Relaxed structures: Fm-3m La(111) on P63/mmc Ru(0001)

7 cells of La(111) on 13 of Ru(0001), with [12-3] along [7-5-20]; the film is strained by −1.0% and −1.0% in the plane and +1.4% along its normal. The learned potential PET-MAD placed the film on the substrate, for up to three pairs of terminations. DFT then relaxed up to 6 Å on each side of the interface, with the rest of the substrate held and the rest of the film rigid, and the same atoms of each slab alone.

The interface (La28Ru78), relaxed in r2SCAN+rVV10:
106
Lattice="-2.6992 9.3502 0 -6.7479 -7.0126 0 0 0 35.84" pbc="T T F"
Ru -6.747 -5.455 7.033
Ru -5.397 -3.118 7.033
Ru -6.747 -0.78 7.033
Ru -4.048 -0.78 7.033
Ru -1.349 -0.78 7.033
Ru -8.097 1.557 7.033
Ru -5.397 1.557 7.033
Ru -2.698 1.557 7.033
Ru -6.747 3.895 7.033
Ru -4.048 3.895 7.033
Ru -1.349 3.895 7.033
Ru -5.397 6.232 7.033
Ru -2.698 6.232 7.033
Ru -6.748 -3.896 9.086
Ru -4.049 -3.896 9.086
Ru -8.097 -1.558 9.086
Ru -5.398 -1.558 9.086
Ru -2.699 -1.558 9.086
Ru -6.748 0.78 9.086
Ru -4.049 0.78 9.086
Ru -1.349 0.78 9.086
Ru -8.097 3.117 9.086
Ru -5.398 3.117 9.086
Ru -2.699 3.117 9.086
Ru -4.049 5.455 9.086
Ru -2.699 7.792 9.086
Ru -6.749 -5.455 11.237
Ru -5.399 -3.118 11.237
Ru -6.749 -0.78 11.237
Ru -4.049 -0.78 11.237
Ru -1.35 -0.78 11.237
Ru -8.098 1.557 11.237
Ru -5.399 1.557 11.237
Ru -2.7 1.557 11.237
Ru -6.749 3.895 11.237
Ru -4.049 3.895 11.237
Ru -1.35 3.895 11.237
Ru -5.399 6.232 11.237
Ru -2.7 6.232 11.237
Ru -6.749 -3.88 13.382
Ru -4.045 -3.881 13.379
Ru -8.098 -1.546 13.399
Ru -5.397 -1.541 13.388
Ru -2.698 -1.547 13.387
Ru -6.749 0.787 13.389
Ru -4.044 0.788 13.391
Ru -1.359 0.785 13.385
Ru -8.1 3.12 13.375
Ru -5.387 3.119 13.384
Ru -2.697 3.125 13.391
Ru -4.042 5.46 13.392
Ru -2.704 7.796 13.392
Ru -6.736 3.894 15.446
Ru -6.762 -5.459 15.452
Ru -5.402 -3.103 15.467
Ru -6.741 -0.783 15.517
Ru -4.048 -0.78 15.498
Ru -1.353 -0.777 15.501
Ru -8.097 1.537 15.486
Ru -5.392 1.553 15.487
Ru -2.701 1.557 15.505
Ru -4.036 3.891 15.505
Ru -1.361 3.897 15.509
Ru -5.39 6.239 15.489
Ru -2.698 6.235 15.534
Ru -4.045 -3.899 17.547
Ru -8.086 3.116 17.509
Ru -6.714 -3.909 17.565
Ru -8.062 -1.561 17.619
Ru -5.362 -1.579 17.628
Ru -2.689 -1.576 17.608
Ru -6.753 0.801 17.622
Ru -4.066 0.783 17.605
Ru -1.303 0.817 17.606
Ru -5.413 3.114 17.579
Ru -2.687 3.102 17.644
Ru -4.087 5.425 17.619
Ru -2.7 7.846 17.618
La -2.893 6.364 19.984
La -7.542 -3.585 20.075
La -3.817 -3.297 20.122
La -6.023 -0.342 20.121
La -2.351 0.052 20.061
La -8.167 2.715 20.088
La -4.472 3.017 20.093
La -7.873 0.305 23.046
La -5.709 -2.729 23.083
La -4.232 0.576 23.118
La -6.381 3.6 23.107
La -2.669 3.982 23.132
La -4.716 6.973 23.121
La -0.6 0.918 23.192
La -5.851 -4.435 26.217
La -7.972 -1.43 26.217
La -4.309 -1.096 26.217
La -6.429 1.909 26.217
La -2.766 2.243 26.217
La -4.887 5.249 26.217
La -3.345 8.588 26.217
La -6.043 -2.319 29.074
La -2.38 -1.985 29.074
La -8.164 0.687 29.074
La -4.501 1.021 29.074
La -0.838 1.355 29.074
La -6.621 4.026 29.074
La -2.958 4.36 29.074

The strained slab of Fm-3m La(111) alone (La28), relaxed in r2SCAN+rVV10:
28
Lattice="-2.6992 9.3502 0 -6.7479 -7.0126 0 0 0 22.4" pbc="T T F"
La -5.785 -3.14 6.896
La -7.905 -0.2 6.859
La -0.574 0.546 6.887
La -6.35 3.169 6.872
La -2.728 3.485 6.92
La -4.804 6.551 6.883
La -4.259 0.188 6.962
La -7.476 -4.255 9.739
La -2.278 -0.609 9.742
La -8.033 2.021 9.715
La -6.514 5.382 9.717
La -2.851 5.719 9.748
La -5.932 -0.898 9.812
La -4.381 2.399 9.799
La -5.743 -5.134 12.845
La -7.864 -2.128 12.845
La -4.201 -1.794 12.845
La -6.321 1.211 12.845
La -2.658 1.545 12.845
La -4.779 4.55 12.845
La -3.237 7.89 12.845
La -5.935 -3.017 15.702
La -8.056 -0.012 15.702
La -4.393 0.322 15.702
La -0.73 0.656 15.702
La -6.513 3.328 15.702
La -2.85 3.662 15.702
La -4.971 6.667 15.702
